Relaxed surfaces of CuAl (C2/m)

Miller indices refer to the conventional cell with roughly a = 12.0 Å, b = 4.1 Å, c = 6.8 Å, beta = 125.0°. A slab's termination, or an adsorbate's site, needn't be the most stable one. Unless it was free, the lattice is the bulk crystal's, which may come from another functional.

A (010) slab (30 Al and 30 Cu atoms), relaxed in PBEsol:
60
Lattice="6.8359 0 0 -0.0123 9.8025 0 0 0 24.2933" pbc="T T F"
Al -0.006 4.901 6.948
Cu 0 0 7.029
Al 4.219 3.657 6.97
Al 2.605 6.146 6.97
Cu 4.475 1.058 7.071
Al 2.02 1.496 7.088
Cu 6.576 2.511 7.099
Cu 0.248 7.292 7.099
Al 4.804 8.306 7.088
Cu 2.349 8.745 7.071
Al 1.295 3.398 9.019
Cu 3.412 4.901 9.047
Al 5.529 6.405 9.019
Al 3.418 0 9.088
Al 5.997 1.171 9.073
Cu 3.525 2.394 9.127
Cu 5.678 3.83 9.123
Cu 1.146 5.972 9.123
Cu 3.298 7.409 9.127
Al 0.826 8.631 9.073
Cu 0 0 11.118
Cu 4.52 1.068 11.136
Al 2.07 1.536 11.106
Cu 6.677 2.523 11.123
Al 4.204 3.717 11.134
Al -0.006 4.901 11.113
Al 2.62 6.086 11.134
Cu 0.146 7.279 11.123
Al 4.754 8.266 11.106
Cu 2.304 8.735 11.136
Al 3.418 0 13.181
Al 6.044 1.185 13.159
Cu 3.57 2.378 13.17
Al 1.342 3.365 13.188
Cu 5.728 3.834 13.157
Cu 3.412 4.901 13.176
Cu 1.096 5.969 13.157
Al 5.481 6.438 13.188
Cu 3.253 7.424 13.17
Al 0.779 8.618 13.159
Cu 0 0 15.247
Cu 4.57 1.071 15.17
Cu 6.723 2.507 15.166
Al 4.251 3.73 15.22
Al -0.006 4.901 15.205
Al 2.573 6.072 15.22
Cu 0.101 7.295 15.166
Cu 2.254 8.731 15.17
Al 2.117 1.503 15.274
Al 4.706 8.299 15.274
Cu 3.672 2.391 17.195
Al 1.392 3.405 17.206
Cu 5.773 3.844 17.223
Cu 1.051 5.959 17.223
Al 5.432 6.397 17.206
Cu 3.151 7.412 17.195
Al 3.418 0 17.346
Al 6.029 1.244 17.323
Cu 3.412 4.901 17.264
Al 0.795 8.558 17.323

A (51-1) slab (30 Al and 30 Cu atoms), relaxed in PBEsol:
60
Lattice="7.9513 0 0 0.1679 8.5341 0 0 0 24.6799" pbc="T T F"
Al 2.074 0.085 7.147
Al 5.92 6.035 7.08
Cu 4.025 1.606 7.223
Al 2.32 5.728 7.206
Cu 4.265 4.228 7.333
Cu 7.994 4.516 7.325
Cu 5.985 0.051 7.375
Al 1.987 2.963 7.435
Al 6.329 2.54 7.474
Cu 0.25 7.024 7.489
Al 7.809 0.448 8.988
Al 4.395 8.528 9.127
Cu 6.147 4.458 9.175
Cu 0.168 2.891 9.27
Al 4.155 2.909 9.329
Cu 2.124 7.313 9.301
Al 4.044 5.772 9.441
Cu 6.365 7.051 9.366
Cu 2.168 1.328 9.526
Al 0.52 5.374 9.577
Al 1.898 3.308 11.048
Cu 0.285 7.339 11.141
Al 6.343 2.881 11.177
Cu 0.303 1.383 11.327
Cu 4.035 1.599 11.327
Cu 2.253 5.759 11.333
Al 5.943 0.083 11.434
Al 6.24 5.749 11.355
Cu 4.238 4.181 11.539
Al 2.608 8.211 11.589
Cu 2.175 1.659 13.141
Al 3.972 6.162 13.091
Al 0.469 5.756 13.246
Al 0.172 0.09 13.325
Cu 4.159 0.081 13.347
Cu 2.377 4.24 13.353
Cu 6.109 4.457 13.353
Al 0.07 2.958 13.503
Cu 6.296 7.034 13.539
Al 4.515 2.531 13.632
Al 5.893 0.466 15.103
Al 2.368 0.067 15.239
Cu 4.244 4.512 15.154
Cu 0.215 7.322 15.314
Al 2.258 2.931 15.351
Cu 6.245 2.948 15.41
Cu 4.456 7.061 15.379
Cu 0.265 1.381 15.505
Al 2.186 5.846 15.553
Al 6.554 5.392 15.692
Al 4.425 2.876 17.244
Al 0.083 3.3 17.206
Cu 6.33 7.35 17.191
Cu 2.147 1.612 17.347
Cu 0.427 5.788 17.305
Cu 6.37 1.324 17.354
Al 4.093 0.111 17.474
Cu 2.387 4.233 17.457
Al 4.338 5.754 17.533
Al 0.66 8.339 17.6

A (31-3) slab (30 Al and 30 Cu atoms), relaxed in PBEsol:
60
Lattice="8.5358 0 0 2.9022 8.022 0 0 0 24.6731" pbc="T T F"
Al 5.442 2.304 7.104
Al 5.657 5.957 7.178
Al 8.584 6.08 7.18
Cu 6.949 0.229 7.398
Cu 7.33 3.915 7.377
Cu 9.883 4.085 7.362
Cu 4.419 0.074 7.543
Cu 2.918 2.13 7.472
Al 2.893 6.206 7.501
Al 8.983 1.824 7.628
Al 2.46 0.262 9.005
Cu 7.035 2.044 9.237
Al 2.889 3.92 9.172
Cu 0.009 0.026 9.35
Al 5.706 4.04 9.282
Cu 6.988 6.235 9.341
Cu 4.461 1.837 9.439
Al 8.55 4.205 9.541
Cu 4.408 6.028 9.549
Al 8.962 7.772 9.642
Al 2.445 6.265 11.022
Al 8.493 1.836 11.152
Cu 7.02 8.015 11.225
Al 2.811 1.984 11.311
Cu 4.104 4.173 11.327
Cu 8.535 6 11.352
Cu 4.442 7.814 11.388
Al 5.704 2.135 11.52
Cu 1.514 3.978 11.478
Al 6.087 5.715 11.637
Al 8.093 4.222 13.036
Cu 4.13 5.96 13.195
Al 8.476 7.802 13.153
Cu 1.202 2.123 13.285
Cu 5.645 3.938 13.321
Cu 10.076 5.765 13.347
Cu 7.16 1.923 13.448
Al 11.369 7.953 13.362
Al 2.785 0.079 13.521
Al 3.2 3.672 13.651
Al 5.218 2.166 15.031
Cu 9.772 3.91 15.124
Al 5.63 5.732 15.132
Cu 6.817 0.079 15.234
Cu 2.734 1.89 15.324
Cu 7.192 3.703 15.332
Al 8.474 5.898 15.391
Cu 7.145 7.894 15.436
Al 2.755 6.018 15.501
Al 8.818 1.653 15.668
Al 2.295 0.091 17.046
Cu 6.859 1.841 17.13
Al 2.751 3.731 17.173
Cu 11.262 7.807 17.201
Cu 4.329 1.686 17.276
Cu 4.297 5.852 17.311
Cu 6.85 6.023 17.296
Al 5.596 3.858 17.493
Al 8.523 3.98 17.495
Al 8.738 7.633 17.569

A (40-1) slab (40 Al and 40 Cu atoms), relaxed in PBEsol:
80
Lattice="8.1227 0 0 2.0307 11.3705 0 0 0 25.9264" pbc="T T F"
Al 8.125 8.208 7.081
Cu 2.019 4.039 7.88
Cu 6.103 4.036 7.879
Al 2 6.518 7.924
Al 6.122 6.517 7.923
Al 2.033 1.319 8.003
Al 6.088 1.336 7.973
Cu 8.121 0.038 8.538
Cu 1.983 8.845 8.541
Cu 6.14 8.845 8.537
Cu 4.064 0.042 8.551
Cu 4.061 2.576 8.574
Cu 8.123 2.562 8.559
Al 4.063 5.015 9.046
Al 8.12 4.996 9.103
Al 4.062 10.049 9.081
Cu 4.062 7.485 9.153
Al 8.123 10.126 9.207
Cu 8.122 7.433 9.431
Al 2.024 3.163 10.045
Al 6.099 3.151 10.043
Al 2.059 7.42 10.731
Al 6.064 7.42 10.732
Cu 6.075 10.15 10.743
Cu 2.047 10.152 10.741
Al 4.052 1.244 10.774
Al 8.131 1.247 10.768
Cu 4.06 3.658 11.432
Cu 8.124 3.652 11.469
Cu 4.06 6.182 11.465
Cu 8.124 6.182 11.536
Cu 4.061 8.722 11.522
Cu 8.124 8.732 11.623
Al 4.064 11.136 12.117
Al 8.121 11.146 12.081
Cu 2.031 2.206 12.233
Cu 6.09 2.199 12.222
Al 2.036 4.957 12.249
Al 6.087 4.958 12.238
Al 2.063 9.253 12.963
Al 6.06 9.252 12.963
Al 4.056 2.177 13.677
Al 8.128 2.176 13.689
Cu 4.061 4.929 13.693
Cu 8.124 4.935 13.704
Al 4.059 7.368 13.809
Al 8.124 7.358 13.846
Cu 8.122 9.772 14.304
Cu 6.091 0.952 14.39
Cu 4.062 9.783 14.405
Cu 2.032 0.952 14.461
Cu 2.032 3.476 14.494
Cu 6.091 3.482 14.457
Al 2.04 5.89 15.152
Al 6.083 5.887 15.158
Cu 2.048 8.355 15.184
Cu 6.075 8.352 15.185
Al 2.059 11.085 15.194
Al 6.063 11.085 15.196
Al 4.068 3.971 15.881
Al 8.116 3.983 15.884
Cu 8.123 11.072 16.495
Al 8.122 8.379 16.72
Al 6.094 2.138 16.823
Al 4.061 8.456 16.846
Cu 4.061 11.02 16.774
Al 2.029 2.12 16.88
Cu 2.031 4.558 17.352
Cu 6.092 4.573 17.367
Cu 2.028 7.092 17.376
Cu 6.094 7.096 17.389
Cu 1.982 9.66 17.389
Cu 6.14 9.66 17.385
Al 4.059 5.815 17.924
Al 4.092 0.616 18.003
Al 8.092 0.617 18.004
Cu 4.073 3.095 18.046
Cu 8.112 3.098 18.047
Al 8.126 5.798 17.953
Al 8.12 10.297 18.845

A (10-1) slab (15 Al and 15 Cu atoms), relaxed in PBEsol:
30
Lattice="4.0613 0 0 0 9.8025 0 0 0 23.6451" pbc="T T F"
Al 0 8.286 7.135
Cu 0 1.073 7.368
Al 0 3.626 7.864
Al 2.031 9.767 8.116
Cu 2.031 2.357 8.271
Cu 2.031 4.856 8.477
Cu 2.031 7.412 8.512
Al 0 6.133 9.096
Cu 0 8.733 9.564
Al 0 1.447 9.764
Al 2.031 3.343 10.498
Cu 2.031 5.991 10.713
Al 2.031 8.619 10.986
Cu 0 7.285 11.657
Cu 0 0 11.823
Al 0 4.901 11.823
Cu 0 2.517 11.988
Al 2.031 1.183 12.659
Cu 2.031 3.811 12.932
Al 2.031 6.46 13.147
Al 0 8.356 13.881
Cu 0 1.069 14.081
Al 0 3.67 14.55
Cu 2.031 2.391 15.133
Cu 2.031 4.947 15.168
Cu 2.031 7.446 15.374
Al 2.031 0.036 15.529
Al 0 6.177 15.781
Cu 0 8.73 16.277
Al 0 1.517 16.51

A (20-1) slab (30 Al and 30 Cu atoms), relaxed in PBEsol:
60
Lattice="4.0613 0 0 0 11.9577 0 0 0 31.0135" pbc="T T F"
Cu 2.031 2.136 7.248
Al 0 3.536 7.266
Al 0 0.761 7.405
Cu 2.031 4.307 8.43
Cu 0 10.349 8.449
Cu 0 5.862 8.488
Cu 2.031 11.902 8.463
Al 0 8.043 9.567
Al 2.031 2.033 9.723
Al 2.031 9.88 9.7
Al 0 4.046 9.966
Al 2.031 6.173 10
Al 0 0.071 10.205
Cu 2.031 3.826 11.434
Cu 2.031 8.184 11.373
Cu 0 9.772 11.41
Cu 0 2.184 11.458
Al 0 7.441 12.615
Al 2.031 1.43 12.697
Cu 2.031 6.01 12.683
Al 2.031 10.506 12.684
Cu 0 11.956 12.729
Al 0 4.578 12.761
Cu 0 2.198 14.022
Cu 2.031 3.837 14.029
Cu 2.031 8.182 13.969
Cu 0 9.801 14.031
Al 2.031 5.936 15.278
Al 0 11.878 15.285
Al 2.031 1.957 15.507
Al 0 7.936 15.507
Al 0 3.994 15.729
Al 2.031 9.937 15.735
Cu 2.031 0.078 16.984
Cu 0 1.717 16.992
Cu 0 6.071 16.983
Cu 2.031 7.691 17.045
Al 2.031 2.485 18.317
Cu 0 3.916 18.285
Al 2.031 5.366 18.329
Cu 2.031 9.863 18.33
Al 0 11.294 18.252
Al 0 8.432 18.399
Cu 2.031 0.089 19.579
Cu 0 1.731 19.555
Cu 0 6.101 19.603
Cu 2.031 7.688 19.641
Al 0 3.844 20.808
Al 2.031 9.699 21.013
Al 0 11.826 21.047
Al 2.031 1.882 21.291
Al 2.031 5.993 21.313
Al 0 7.83 21.447
Cu 0 10.011 22.526
Cu 2.031 3.971 22.551
Cu 0 5.524 22.564
Cu 2.031 11.566 22.584
Al 0 3.154 23.608
Al 0 0.379 23.748
Cu 2.031 1.779 23.765

A (201) slab (40 Al and 40 Cu atoms), relaxed in PBEsol:
80
Lattice="4.0613 0 0 0 22.7188 0 0 0 25.9379" pbc="T T F"
Cu 0 0.217 7.228
Al 0 2.724 7.576
Al 2.031 14.325 7.732
Cu 2.031 4.245 7.767
Cu 0 15.71 7.783
Cu 2.031 6.909 8.183
Cu 0 18.348 8.215
Al 0 8.286 8.314
Al 2.031 19.73 8.295
Al 0 5.493 8.5
Al 2.031 16.994 8.541
Al 2.031 22.48 8.529
Al 0 11.058 8.665
Cu 2.031 9.649 8.915
Cu 0 21.008 8.939
Cu 2.031 12.32 9.267
Cu 0 0.969 9.465
Al 2.031 2.626 9.533
Al 0 13.945 9.473
Cu 2.031 5.214 10.034
Cu 0 16.584 10.049
Al 2.031 7.75 10.508
Al 0 19.134 10.547
Cu 0 9.358 10.613
Cu 2.031 20.763 10.607
Cu 2.031 0.635 11.045
Cu 0 12.022 11.045
Al 0 4.989 11.417
Al 2.031 10.582 11.442
Al 2.031 13.467 11.427
Al 0 2.114 11.51
Al 2.031 16.365 11.456
Al 0 21.925 11.529
Cu 0 14.909 11.942
Cu 2.031 3.567 11.97
Cu 2.031 6.139 12.363
Cu 0 17.521 12.396
Al 0 7.832 12.479
Al 2.031 19.21 12.492
Cu 0 10.384 12.946
Cu 2.031 21.746 12.992
Al 0 12.92 13.446
Al 2.031 1.579 13.459
Cu 2.031 14.609 13.542
Cu 0 3.272 13.575
Cu 0 5.844 13.968
Cu 2.031 17.221 13.996
Al 2.031 7.297 14.428
Al 2.031 10.205 14.409
Al 2.031 4.422 14.521
Al 0 15.764 14.482
Al 0 18.662 14.511
Al 0 21.548 14.496
Cu 0 8.776 14.893
Cu 2.031 20.108 14.893
Cu 2.031 0.053 15.324
Cu 0 11.366 15.331
Al 0 1.661 15.43
Al 2.031 12.996 15.391
Cu 0 4.197 15.904
Cu 2.031 15.546 15.889
Al 0 6.785 16.405
Cu 2.031 8.442 16.473
Al 2.031 18.185 16.465
Cu 0 19.809 16.671
Cu 2.031 11.122 16.998
Cu 0 22.481 17.023
Al 2.031 21.072 17.272
Al 2.031 3.918 17.438
Al 0 9.649 17.409
Al 0 15.136 17.397
Al 2.031 1.125 17.624
Al 0 12.4 17.643
Cu 2.031 13.782 17.723
Cu 0 2.502 17.755
Cu 0 5.166 18.171
Cu 2.031 16.419 18.155
Al 0 17.805 18.206
Al 2.031 6.687 18.362
Cu 2.031 9.194 18.71
